Relaxed structures: Cs2SnBrCl3I2

In Cs2SnBrCl3I2, a fraction x of the Cs atoms was replaced by Rb. Every composition used one cell of 9 atoms with 2 of these sites, and the atoms and the lattice relaxed.

Cs2SnBrCl3I2 (Fmm2), relaxed in vdW-DF-C09 (SIESTA):
{"group": "Fmm2", "cell": {"a": 10.086, "b": 11.012, "c": 11.142}, "sites": [["Br", "4a", 0, 0, 0.7636], ["Cl", "4a", 0, 0, 0.2286], ["Cl", "8c", 0, 0.2289, 0.0038], ["Cs", "8b", 0.25, 0.25, 0.2497], ["I", "8d", 0.2181, 0, 0.4989], ["Sn", "4a", 0, 0, 0.0028]]}

CsRbSnBrCl3I2 (C2), relaxed in PBEsol (our DFT code):
{"group": "C2", "cell": {"a": 10.505, "b": 11.395, "c": 7.461, "beta": 134.65}, "sites": [["Br", "2b", 0, 0.73, 0.5], ["Cl", "2b", 0, 0.2794, 0.5], ["Cl", "4c", 0.196, 0.4932, 0.9617], ["Cs", "2a", 0, 0.7298, 0], ["I", "4c", 0.1977, 0.0019, 0.4265], ["Rb", "2a", 0, 0.2735, 0], ["Sn", "2b", 0, 0.4971, 0.5]]}

CsRbSnBrCl3I2 (C2), relaxed in r2SCAN (our DFT code):
{"group": "C2", "cell": {"a": 10.69, "b": 11.482, "c": 7.606, "beta": 134.54}, "sites": [["Br", "2b", 0, 0.2282, 0.5], ["Cl", "2b", 0, 0.7808, 0.5], ["Cl", "4c", 0.1957, 0.993, 0.953], ["Cs", "2a", 0, 0.2316, 0], ["I", "4c", 0.2048, 0.5018, 0.4352], ["Rb", "2a", 0, 0.773, 0], ["Sn", "2b", 0, 0.9969, 0.5]]}

CsRbSnBrCl3I2 (C2), relaxed in vdW-DF-C09 (SIESTA):
{"group": "C2", "cell": {"a": 10.309, "b": 11.298, "c": 7.321, "beta": 134.55}, "sites": [["Br", "2b", 0, 0.7642, 0.5], ["Cl", "2b", 0, 0.227, 0.5], ["Cl", "4c", 0.2251, 0.5076, 0.0223], ["Cs", "2a", 0, 0.2685, 0], ["I", "4c", 0.234, 0.9966, 0.4227], ["Rb", "2a", 0, 0.729, 0], ["Sn", "2b", 0, 0.0027, 0.5]]}

Rb2SnBrCl3I2 (Fmm2), unstable to distortion according to a learned potential, relaxed in PBEsol (our DFT code):
{"group": "Fmm2", "cell": {"a": 10.621, "b": 10.681, "c": 10.92}, "sites": [["Br", "4a", 0, 0, 0.762], ["Cl", "4a", 0, 0, 0.229], ["Cl", "8c", 0, 0.231, 0.0045], ["I", "8d", 0.2346, 0, 0.5], ["Rb", "8b", 0.25, 0.25, 0.2486], ["Sn", "4a", 0, 0, 0.0029]]}

Rb2SnBrCl3I2 (Fmm2), unstable to distortion according to a learned potential, relaxed in r2SCAN (our DFT code):
{"group": "Fmm2", "cell": {"a": 10.777, "b": 10.817, "c": 11.045}, "sites": [["Br", "4a", 0, 0, 0.2358], ["Cl", "4a", 0, 0, 0.7734], ["Cl", "8d", 0.229, 0, 0.9958], ["I", "8c", 0, 0.2381, 0.4999], ["Rb", "8b", 0.25, 0.25, 0.2512], ["Sn", "4a", 0, 0, 0.9971]]}
